Relaxed structures from a DFT study of these cases:
- Mg on In's site with added H near the interface of amorphous Al2O3 on amorphous In3GaZn2O8
- Mg on In's site near the interface of amorphous Al2O3 on amorphous In3GaZn2O8

They can include metastable forms and reference structures, such as a clean host or a free molecule. Learned potentials proposed many of the starting structures, and made any amorphous part.

A periodic cell (Al52Ga10In29MgO158Zn20, charge +1), relaxed in r2SCAN:
270
Lattice="11 0 0 0 11 0 0 0 26.1985" pbc="T T T"
O 7.539 9.481 0.245
O 0.328 10.07 0.211
In 8.231 3.523 0.403
In 2.551 3.758 0.644
O 5.541 7.16 0.617
Zn 6.941 0.243 0.822
Zn 3.592 0.351 0.778
O 9.221 5.189 1.002
Ga 5.725 5.272 1.05
In 3.471 7.464 1.104
In 9.396 9.124 1.079
O 5.971 3.196 1.158
O 1.321 7.739 1.165
O 3.849 5.228 1.418
In 0.084 6.041 1.415
Zn 0.047 2.437 1.624
O 9.181 2.245 1.707
O 3.271 9.684 1.736
O 3.288 2.053 1.906
Zn 1.337 9.726 1.958
O 1.036 3.99 2.273
O 5.848 0.123 2.435
O 9.437 7.506 2.402
O 0.862 0.803 2.558
O 8.843 10.543 2.562
Zn 8.451 5.749 2.702
In 5.319 2.132 2.802
O 6.522 5.641 2.757
O 3.954 7.277 3.165
Zn 4.12 5.207 3.417
Ga 10.316 0.12 3.496
Ga 2.332 1.563 3.463
Zn 8.865 2.762 3.52
O 0.562 6.527 3.611
O 0.227 9.459 3.62
In 4.292 9.486 3.559
O 7.16 2.001 3.931
O 9.438 4.534 4.007
Ga 10.19 7.754 4.107
In 7.266 10.727 4.14
O 4.704 3.548 4.212
O 6.149 8.954 4.236
O 3.567 0.412 4.257
In 0.644 4.452 4.317
Zn 2.308 7.144 4.259
O 10.051 1.541 4.59
In 6.401 6.908 4.557
O 2.644 5.316 4.819
O 1.776 2.597 4.883
O 8.532 7.154 5.001
O 2.929 8.746 5.185
Zn 1.164 9.519 5.358
In 6.325 2.916 5.622
O 8.851 10.202 5.556
O 6.848 5.027 5.699
O 10.841 8.123 5.891
O 6.354 0.544 5.971
Zn 4.316 0.559 6.025
In 8.958 5.042 6.044
In 3.16 3.916 6.17
O 5.123 6.93 6.236
O 0.103 4.856 6.316
In 9.164 1.09 6.447
Zn 1.202 1.599 6.509
O 4.531 2.418 6.627
O 8.154 3.001 6.749
In 8.869 8.441 6.813
O 1.246 10.67 6.853
Zn 0.392 6.592 7.052
In 3.863 8.274 7.066
Zn 5.846 5.513 7.321
O 10.648 1.911 7.55
O 9.372 6.473 7.643
O 4.306 10.322 7.557
O 2.126 2.879 7.716
O 1.774 7.791 7.867
O 7.15 8.76 7.937
In 6.444 10.795 7.965
O 4.173 4.766 8.101
Ga 0.94 9.503 8.21
O 8.351 0.602 8.351
In 3.994 2.63 8.711
In 7.78 2.809 8.837
O 10.178 9.222 8.794
O 5.947 1.77 8.904
O 6.812 4.919 8.969
In 0.391 3.058 9.059
Zn 8.663 5.633 9.223
O 4.354 8.037 9.172
O 9.451 3.878 9.675
In 3.965 10.159 9.734
Zn 2.295 7.508 9.797
In 6.481 8.165 9.835
O 1.833 9.717 9.83
O 3.294 1.125 10.01
In 9.306 0.085 10.091
In 4.851 5.293 10.079
O 6.073 10.232 10.12
Ga 10.141 8.079 10.32
O 10.838 1.412 10.419
O 1.844 3.728 10.382
O 8.473 7.245 10.365
Zn 1.502 0.509 10.641
O 0.51 6.929 10.599
O 4.649 3.321 10.736
Zn 5.966 1.737 10.899
O 7.958 1.663 10.867
O 3.172 6.298 11.023
O 5.953 6.675 11.309
O 9.879 9.564 11.491
Ga 3.017 2.779 11.572
In 9.3 2.906 11.796
In 1.418 5.312 11.802
O 3.593 9.432 11.875
Zn 7.811 6.333 12.019
O 2.127 1.306 12.324
Mg 4.295 7.207 12.321
O 4.965 9.05 12.342
O 10.879 3.965 12.414
O 8.004 4.532 12.557
O 5.322 1.436 12.723
O 2.908 4.109 12.855
Zn 5.644 10.65 12.965
O 8.377 7.84 13.236
O 10.02 1.36 13.321
Ga 9.854 9.05 13.268
Ga 0.854 1.396 13.607
O 0.522 8.343 13.7
In 2.423 9.323 13.672
O 0.899 5.645 14
O 3.39 7.455 13.995
Al 10.983 4.184 14.137
Ga 5.872 2.268 14.249
O 5.713 4.092 14.276
Al 7.616 4.285 14.257
Zn 3.812 4.596 14.363
O 7.694 2.478 14.49
O 1.342 10.887 14.553
O 0.925 2.837 14.749
O 6.389 10.322 14.679
In 7.192 8.411 14.771
Al 0.711 7.064 14.925
O 9.372 9.904 14.852
O 9.451 4.501 14.983
In 9.134 1.102 15.222
O 7.344 5.79 15.347
O 3.075 9.356 15.716
O 10.137 7.254 15.795
Al 3.601 7.6 15.842
O 5.228 1.567 15.884
O 4.029 5.765 15.949
O 5.617 7.657 15.95
Al 9.016 5.902 16.006
O 1.868 6.87 16.217
Al 6.126 0.052 16.277
O 2.986 3.522 16.301
Al 9.767 8.962 16.345
Al 1.835 10.503 16.27
Al 5.775 5.815 16.377
Al 1.221 2.629 16.518
O 10.377 2.038 16.711
Al 2.33 5.182 16.715
O 8.081 8.496 16.73
O 7.795 0.411 16.768
O 2.055 1.125 16.871
O 0.294 9.699 16.939
Al 4.51 2.853 16.962
O 0.611 4.306 17.033
O 5.747 4.145 17.193
O 5.482 9.833 17.381
Al 9.772 3.532 17.459
Al 6.503 8.251 17.547
O 8.882 5.113 17.556
O 8.029 2.856 17.869
O 3.846 7.742 17.866
O 6.603 6.384 17.969
Al 7.244 4.424 18.142
O 2.582 10.245 18.206
Al 7.893 1.195 18.359
O 4.201 2.008 18.45
Al 4.077 9.396 18.358
O 2.522 5.3 18.462
Al 2.525 1.119 18.721
Al 0.83 9.614 18.687
O 1.414 2.572 18.794
Al 2.703 6.958 18.965
Al 1.096 4.368 19.123
O 6.447 0.582 19.172
O 10.189 3.479 19.229
O 1.316 7.993 19.17
O 6.779 8.529 19.282
O 10.139 9.091 19.274
O 9.318 0.86 19.361
O 0.013 5.751 19.451
O 0.789 0.209 19.56
Al 10.875 1.835 19.553
Al 7.186 6.796 19.718
O 7.478 4.75 19.885
Al 10.646 7.438 19.921
Al 5.057 1.545 19.98
Al 9.413 5.043 19.983
O 8.901 6.815 20.04
O 4.5 9.371 20.148
Al 6.346 9.994 20.323
Al 9.451 10.339 20.278
O 3.33 0.888 20.405
O 3.41 6.785 20.564
O 1.815 4.314 20.912
O 5.9 6.396 20.889
O 5.89 2.843 20.967
O 7.944 10.213 21.085
O 0.421 1.905 21.283
Al 6.094 4.642 21.343
Al 4.799 7.774 21.319
O 5.541 0.377 21.398
Al 0.93 0.193 21.484
O 2.048 9.826 21.548
Al 3.763 10.488 21.497
O 0.123 7.433 21.634
O 9.81 4.647 21.657
Al 2.915 5.504 21.662
O 10.387 10.405 21.746
O 6.136 8.802 21.98
Al 1.343 3.099 22.107
O 4.332 4.575 22.214
Al 6.479 1.687 22.314
Al 1.67 8.163 22.405
Al 0.083 5.765 22.553
O 3.592 8.288 22.591
O 8.141 2.288 22.693
Al 7.524 9.579 22.68
O 7.151 4.854 22.838
O 1.861 6.312 22.82
O 2.735 2.411 23.011
Al 8.78 4.081 22.984
O 0.616 4.055 23.346
O 3.95 10.916 23.306
O 0.987 0.419 23.438
Al 10.417 10.002 23.448
Al 4.11 3.401 23.525
O 8.946 8.901 23.491
O 6.998 0.089 23.578
O 5.556 2.39 23.693
O 9.797 5.889 23.8
Al 2.62 0.86 23.892
O 0.711 8.808 23.87
O 4.964 6.436 24.066
Al 6.51 5.763 24.241
Al 4.105 7.906 24.22
Al 8.508 1.499 24.271
Al 9.209 7.379 24.442
Al 5.379 10.8 24.364
O 9.802 0.324 24.58
O 9.308 3.354 24.605
O 5.348 9.095 24.823
O 7.511 7.114 24.851
Al 0.033 3.862 24.976
O 3.977 3.391 25.304
Al 0.498 0.613 25.376
O 2.779 8.045 25.351
O 2.316 0.621 25.568
Al 5.654 2.586 25.602
O 6.553 4.603 25.577
Al 0.987 8.409 25.633
O 7.428 1.784 25.663
O 5.156 0.766 25.839
O 10.232 7.769 25.817
Al 6.513 8.216 25.836
O 0.43 2.34 25.863
O 0.991 4.965 25.97

A periodic cell (Al52Ga10In29MgO158Zn20, charge +1), relaxed in r2SCAN:
270
Lattice="11 0 0 0 11 0 0 0 26.1985" pbc="T T T"
O 7.514 9.464 0.247
O 0.349 10.13 0.2
In 8.285 3.52 0.315
In 2.524 3.775 0.609
O 5.564 7.121 0.622
Zn 6.899 0.221 0.847
Zn 3.557 0.403 0.782
O 9.236 5.198 1
Ga 5.718 5.233 1.066
In 3.486 7.473 1.102
In 9.385 9.171 1.082
O 5.94 3.196 1.169
O 1.34 7.785 1.183
O 3.835 5.232 1.427
In 0.088 6.089 1.418
Zn 0.024 2.516 1.58
O 9.16 2.285 1.713
O 3.266 9.722 1.723
O 3.269 2.1 1.925
Zn 1.33 9.76 1.95
O 1.022 4.033 2.29
O 9.402 7.537 2.405
O 5.819 0.16 2.464
O 0.841 0.856 2.532
O 8.803 10.599 2.53
Zn 8.437 5.765 2.678
In 5.288 2.174 2.833
O 6.51 5.629 2.79
O 3.927 7.313 3.176
Ga 10.293 0.177 3.436
Zn 4.053 5.234 3.416
Ga 2.289 1.608 3.465
Zn 8.819 2.806 3.51
O 0.539 6.575 3.625
O 0.187 9.507 3.608
In 4.265 9.526 3.55
O 7.122 2.049 3.969
O 9.403 4.565 4.032
Ga 10.155 7.789 4.099
In 7.236 10.754 4.135
O 6.126 8.977 4.208
O 3.536 0.455 4.251
O 4.678 3.603 4.257
In 0.611 4.499 4.326
Zn 2.288 7.19 4.288
In 6.358 6.932 4.542
O 10.041 1.577 4.564
O 2.604 5.349 4.838
O 1.736 2.629 4.907
O 8.495 7.168 4.998
O 2.86 8.831 5.192
Zn 1.09 9.583 5.362
O 8.842 10.204 5.501
In 6.303 2.97 5.666
O 6.805 5.095 5.845
O 10.797 8.151 5.9
Zn 4.309 0.537 6.006
O 6.338 0.528 5.98
In 3.164 3.907 6.141
In 8.934 5.067 6.064
O 5.013 7.028 6.174
O 0.076 4.912 6.338
In 9.212 1.057 6.399
Zn 1.119 1.686 6.558
O 4.515 2.384 6.613
O 8.135 2.988 6.73
In 8.825 8.451 6.773
O 0.993 10.747 6.866
Zn 0.355 6.641 7.068
In 3.81 8.377 7.08
Zn 5.796 5.764 7.375
O 10.525 2.133 7.568
O 4.255 10.395 7.617
O 2.139 2.879 7.744
O 9.277 6.491 7.68
O 1.737 7.848 7.881
O 7.116 8.805 7.864
O 4.224 4.719 8.009
In 6.426 10.821 7.973
Ga 0.899 9.544 8.23
O 8.448 0.457 8.319
In 4.073 2.578 8.671
In 8.112 2.547 8.791
O 6.104 1.863 8.878
O 10.177 9.206 8.89
In 0.439 3.17 9.089
O 4.304 8.074 9.199
Zn 8.55 5.694 9.287
O 6.448 5.979 9.276
O 9.37 3.969 9.68
In 6.54 8.118 9.733
Zn 2.291 7.634 9.842
O 1.825 9.771 9.834
In 3.966 10.158 9.888
O 3.343 1.173 10.031
In 4.532 5.329 9.998
In 9.414 0.027 10.133
O 6.069 10.265 10.113
O 10.892 1.463 10.34
O 1.92 3.907 10.353
Ga 10.189 8.085 10.429
O 8.536 7.245 10.507
Zn 1.541 0.557 10.66
O 4.688 3.371 10.677
O 0.59 6.961 10.651
O 8.08 1.603 10.831
Zn 6.056 1.654 10.854
O 3.268 6.479 11.136
Ga 3.061 2.836 11.533
O 9.982 9.582 11.575
In 9.296 2.904 11.867
In 1.464 5.397 11.883
O 6.162 8.336 11.889
O 3.771 9.577 12.048
Zn 8.149 6.373 12.233
O 2.135 1.409 12.305
O 10.891 4.021 12.386
Mg 4.295 7.605 12.355
O 7.999 4.518 12.535
O 5.445 1.243 12.617
Zn 5.461 10.325 12.74
O 2.952 4.163 12.82
O 6.227 7.097 12.761
O 10.068 1.393 13.292
Ga 9.993 9.114 13.369
O 8.767 7.725 13.481
Ga 0.891 1.46 13.618
In 2.504 9.444 13.703
O 0.651 8.404 13.779
O 0.901 5.696 14.001
O 3.449 7.543 14.037
Ga 5.903 2.14 14.127
Al 10.978 4.234 14.122
O 5.729 3.97 14.199
Al 7.587 4.247 14.242
Zn 3.933 4.704 14.262
O 7.726 2.433 14.409
O 6.259 10.121 14.519
In 7.077 8.182 14.585
O 1.371 10.967 14.573
O 0.931 2.904 14.748
O 9.436 4.535 14.934
O 9.479 10.001 14.896
Al 0.756 7.099 14.976
In 9.162 1.11 15.213
O 7.309 5.76 15.325
O 5.23 1.49 15.779
O 3.065 9.378 15.778
O 4.047 5.727 15.919
O 10.204 7.244 15.876
Al 3.624 7.613 15.868
Al 9.006 5.933 15.981
O 5.593 7.619 15.989
Al 6.103 10.933 16.113
O 1.919 6.843 16.242
O 2.989 3.481 16.328
Al 9.749 8.956 16.336
Al 1.804 10.508 16.293
Al 5.77 5.798 16.412
Al 1.234 2.639 16.513
O 8.059 8.438 16.609
O 7.739 0.376 16.686
O 10.385 2.049 16.693
Al 2.385 5.15 16.714
O 2.03 1.122 16.898
Al 4.536 2.785 16.892
O 0.285 9.694 16.964
O 0.623 4.292 17.079
O 5.759 4.101 17.166
O 5.49 9.822 17.347
Al 9.775 3.522 17.475
O 8.871 5.085 17.512
Al 6.526 8.252 17.497
O 8.032 2.813 17.848
O 3.849 7.737 17.873
O 6.615 6.349 17.972
Al 7.256 4.385 18.127
O 2.576 10.242 18.246
Al 7.87 1.138 18.296
Al 4.084 9.4 18.334
O 4.225 1.952 18.399
O 2.544 5.286 18.466
Al 2.533 1.112 18.718
Al 0.825 9.595 18.702
O 1.409 2.55 18.836
Al 2.703 6.95 18.955
Al 1.11 4.354 19.109
O 6.461 0.541 19.186
O 1.309 7.969 19.178
O 6.809 8.522 19.243
O 9.302 0.825 19.32
O 10.159 3.456 19.254
O 10.133 9.061 19.291
O 0.012 5.715 19.494
O 0.76 0.183 19.591
Al 10.861 1.815 19.56
Al 7.195 6.787 19.691
Al 5.061 1.508 19.938
O 7.485 4.707 19.88
Al 10.648 7.413 19.933
Al 9.411 5.016 20.032
O 8.9 6.786 20.055
O 4.52 9.361 20.137
Al 6.364 9.969 20.311
Al 9.457 10.327 20.277
O 3.349 0.876 20.396
O 3.424 6.778 20.55
O 5.87 2.826 20.931
O 1.833 4.3 20.9
O 5.91 6.382 20.864
O 7.954 10.188 21.098
O 0.4 1.896 21.301
Al 6.086 4.633 21.308
Al 4.806 7.762 21.294
O 5.542 0.349 21.413
Al 0.916 0.183 21.491
Al 3.767 10.471 21.498
Al 2.932 5.491 21.638
O 0.135 7.415 21.646
O 2.05 9.828 21.564
O 9.761 4.658 21.738
O 10.38 10.391 21.763
O 6.155 8.761 21.966
Al 1.365 3.084 22.092
O 4.345 4.561 22.199
Al 6.413 1.693 22.265
Al 1.686 8.154 22.406
Al 0.137 5.759 22.576
O 3.617 8.291 22.581
O 8.104 2.155 22.689
Al 7.548 9.506 22.673
O 7.139 4.783 22.816
O 1.916 6.32 22.806
Al 8.698 3.882 22.917
O 2.758 2.382 22.979
O 0.687 4.066 23.325
O 3.942 10.894 23.329
O 0.974 0.414 23.461
Al 4.11 3.391 23.513
O 8.976 8.86 23.498
Al 10.441 9.984 23.463
O 7.013 10.99 23.642
O 5.553 2.365 23.685
Al 2.615 0.86 23.896
O 0.735 8.799 23.881
O 10.096 5.944 23.991
O 4.999 6.414 24.062
Al 8.338 1.242 24.243
Al 6.538 5.716 24.23
Al 4.111 7.868 24.206
Al 5.36 10.751 24.39
Al 9.278 7.368 24.487
O 9.776 0.29 24.585
O 9.27 3.479 24.561
O 7.561 7.06 24.843
O 5.353 9.046 24.827
Al 10.964 4.076 24.915
O 3.98 3.398 25.291
Al 0.465 0.706 25.364
O 2.796 8.039 25.353
O 2.292 0.748 25.581
Al 5.649 2.587 25.609
O 6.552 4.561 25.571
Al 1.006 8.444 25.648
O 7.414 1.76 25.666
O 5.144 0.751 25.845
O 0.352 2.454 25.82
Al 6.534 8.164 25.823
O 10.24 7.835 25.878
O 1.02 5.038 25.984

A periodic cell (Al52Ga10In29MgO158Zn20, charge +1), relaxed in r2SCAN:
270
Lattice="11 0 0 0 11 0 0 0 26.1985" pbc="T T T"
O 7.513 9.463 0.247
O 0.349 10.13 0.2
In 8.285 3.519 0.314
In 2.523 3.774 0.608
O 5.563 7.12 0.622
Zn 6.898 0.22 0.847
Zn 3.556 0.402 0.781
O 9.236 5.197 0.999
Ga 5.718 5.232 1.066
In 3.486 7.472 1.101
In 9.384 9.17 1.082
O 5.94 3.196 1.169
O 1.339 7.784 1.183
O 3.834 5.23 1.427
In 0.087 6.088 1.418
Zn 0.023 2.515 1.58
O 9.159 2.285 1.713
O 3.266 9.721 1.723
O 3.268 2.099 1.925
Zn 1.329 9.759 1.95
O 1.021 4.033 2.29
O 9.401 7.537 2.405
O 5.818 0.159 2.464
O 0.84 0.856 2.531
O 8.802 10.598 2.53
Zn 8.437 5.764 2.677
In 5.287 2.173 2.833
O 6.51 5.628 2.79
O 3.926 7.312 3.176
Ga 10.292 0.176 3.436
Zn 4.052 5.233 3.415
Ga 2.288 1.607 3.465
Zn 8.818 2.805 3.51
In 4.264 9.525 3.549
O 0.539 6.575 3.625
O 0.186 9.506 3.608
O 7.121 2.047 3.969
O 9.402 4.564 4.032
Ga 10.155 7.789 4.099
In 7.235 10.753 4.135
O 6.125 8.976 4.208
O 3.535 0.454 4.251
O 4.677 3.603 4.257
In 0.61 4.498 4.326
Zn 2.288 7.189 4.288
In 6.358 6.931 4.542
O 10.041 1.576 4.564
O 2.603 5.348 4.838
O 1.735 2.628 4.906
O 8.495 7.167 4.998
O 2.86 8.83 5.192
Zn 1.09 9.582 5.362
O 8.842 10.203 5.501
In 6.303 2.969 5.666
O 6.805 5.094 5.845
O 10.797 8.15 5.9
Zn 4.309 0.536 6.006
O 6.337 0.526 5.98
In 3.164 3.906 6.14
In 8.933 5.066 6.064
O 5.012 7.027 6.174
O 0.075 4.911 6.338
In 9.211 1.056 6.399
Zn 1.118 1.685 6.557
O 4.514 2.382 6.613
O 8.134 2.987 6.731
In 8.825 8.45 6.773
O 0.994 10.746 6.866
Zn 0.354 6.639 7.068
In 3.809 8.376 7.08
Zn 5.795 5.763 7.374
O 10.525 2.131 7.568
O 4.254 10.393 7.617
O 2.138 2.878 7.743
O 9.277 6.489 7.68
O 1.736 7.847 7.881
O 7.115 8.804 7.864
O 4.224 4.718 8.009
In 6.425 10.82 7.973
Ga 0.898 9.543 8.23
O 8.447 0.456 8.319
In 4.072 2.576 8.671
In 8.11 2.546 8.792
O 6.102 1.861 8.878
O 10.176 9.205 8.89
In 0.438 3.168 9.089
O 4.303 8.073 9.2
Zn 8.549 5.693 9.287
O 6.448 5.978 9.276
O 9.369 3.968 9.68
In 6.539 8.117 9.733
Zn 2.291 7.633 9.842
O 1.824 9.77 9.834
In 3.965 10.158 9.888
O 3.341 1.173 10.032
In 4.532 5.328 9.998
In 9.413 0.026 10.133
O 6.068 10.264 10.112
O 10.891 1.461 10.34
O 1.919 3.905 10.353
Ga 10.189 8.084 10.429
O 8.535 7.244 10.506
Zn 1.539 0.555 10.661
O 4.688 3.369 10.677
O 0.59 6.96 10.651
O 8.079 1.601 10.831
Zn 6.055 1.653 10.854
O 3.268 6.477 11.136
Ga 3.06 2.833 11.532
O 9.981 9.581 11.575
In 9.295 2.903 11.867
In 1.463 5.396 11.882
O 6.161 8.335 11.889
O 3.769 9.577 12.048
Zn 8.147 6.372 12.233
O 2.134 1.407 12.306
O 10.889 4.021 12.385
Mg 4.294 7.605 12.354
O 7.997 4.517 12.534
O 5.444 1.242 12.617
Zn 5.459 10.324 12.741
O 2.95 4.16 12.82
O 6.226 7.095 12.761
O 10.067 1.392 13.291
Ga 9.992 9.112 13.369
O 8.766 7.724 13.48
Ga 0.89 1.458 13.618
In 2.502 9.443 13.704
O 0.65 8.402 13.778
O 0.902 5.694 14.001
O 3.447 7.542 14.037
Ga 5.901 2.139 14.127
Al 10.977 4.233 14.122
O 5.727 3.969 14.198
Al 7.585 4.246 14.241
Zn 3.932 4.702 14.262
O 7.725 2.433 14.409
O 6.258 10.12 14.519
In 7.076 8.18 14.585
O 1.369 10.966 14.573
O 0.93 2.902 14.748
O 9.435 4.534 14.933
O 9.478 10.001 14.896
Al 0.755 7.098 14.976
In 9.161 1.109 15.213
O 7.308 5.759 15.325
O 5.229 1.488 15.779
O 3.064 9.377 15.777
O 4.046 5.726 15.919
O 10.203 7.243 15.876
Al 3.623 7.612 15.868
Al 9.005 5.931 15.98
O 5.592 7.618 15.988
Al 6.102 10.932 16.113
O 1.918 6.842 16.241
O 2.988 3.48 16.327
Al 9.748 8.955 16.335
Al 1.803 10.507 16.294
Al 5.768 5.797 16.412
Al 1.233 2.638 16.513
O 8.058 8.437 16.608
O 7.738 0.375 16.686
O 10.384 2.048 16.693
Al 2.384 5.149 16.714
O 2.029 1.121 16.898
Al 4.535 2.784 16.892
O 0.284 9.693 16.964
O 0.623 4.291 17.079
O 5.758 4.1 17.165
O 5.489 9.821 17.347
Al 9.774 3.521 17.475
O 8.87 5.084 17.511
Al 6.525 8.251 17.497
O 8.031 2.812 17.848
O 3.848 7.736 17.873
O 6.614 6.348 17.972
Al 7.255 4.384 18.127
O 2.575 10.241 18.246
Al 7.87 1.137 18.296
Al 4.083 9.399 18.334
O 4.224 1.951 18.399
O 2.543 5.285 18.466
Al 2.531 1.111 18.719
Al 0.824 9.594 18.702
O 1.409 2.549 18.836
Al 2.702 6.949 18.955
Al 1.109 4.354 19.109
O 6.459 0.54 19.186
O 1.308 7.968 19.178
O 6.808 8.521 19.243
O 9.301 0.824 19.32
O 10.158 3.455 19.254
O 10.133 9.06 19.291
O 0.011 5.713 19.494
O 0.759 0.182 19.591
Al 10.861 1.814 19.56
Al 7.194 6.786 19.691
Al 5.06 1.506 19.938
O 7.484 4.706 19.88
Al 10.647 7.412 19.933
Al 9.41 5.015 20.032
O 8.899 6.785 20.055
O 4.519 9.359 20.137
Al 6.364 9.967 20.311
Al 9.456 10.326 20.278
O 3.348 0.875 20.396
O 3.423 6.777 20.55
O 5.87 2.825 20.931
O 1.833 4.299 20.9
O 5.91 6.381 20.863
O 7.953 10.187 21.098
O 0.399 1.895 21.301
Al 6.085 4.632 21.307
Al 4.805 7.761 21.294
O 5.541 0.348 21.413
Al 0.915 0.183 21.491
Al 3.766 10.47 21.498
Al 2.932 5.49 21.638
O 0.134 7.414 21.646
O 2.049 9.827 21.564
O 9.759 4.658 21.739
O 10.379 10.39 21.763
O 6.154 8.76 21.966
Al 1.364 3.083 22.092
O 4.344 4.559 22.198
Al 6.412 1.692 22.265
Al 1.685 8.153 22.406
Al 0.137 5.758 22.576
O 3.616 8.291 22.58
O 8.103 2.153 22.689
Al 7.547 9.505 22.673
O 7.138 4.782 22.816
O 1.916 6.319 22.806
Al 8.697 3.881 22.916
O 2.757 2.381 22.978
O 0.686 4.066 23.325
O 3.941 10.893 23.329
O 0.973 0.413 23.461
Al 4.109 3.389 23.513
O 8.975 8.859 23.498
Al 10.441 9.983 23.463
O 7.012 10.989 23.642
O 5.553 2.363 23.685
Al 2.614 0.86 23.896
O 0.734 8.798 23.88
O 10.097 5.943 23.992
O 4.999 6.413 24.061
Al 8.336 1.24 24.243
Al 6.537 5.715 24.229
Al 4.11 7.867 24.206
Al 5.359 10.75 24.39
Al 9.277 7.367 24.487
O 9.775 0.289 24.585
O 9.269 3.48 24.561
O 7.56 7.059 24.842
O 5.353 9.045 24.827
Al 10.963 4.078 24.914
O 3.979 3.397 25.29
Al 0.464 0.706 25.364
O 2.796 8.038 25.353
O 2.291 0.748 25.581
Al 5.648 2.587 25.609
O 6.551 4.559 25.571
Al 1.005 8.444 25.647
O 7.414 1.759 25.666
O 5.143 0.75 25.845
O 0.351 2.454 25.82
Al 6.533 8.163 25.822
O 10.239 7.835 25.879
O 1.02 5.038 25.984
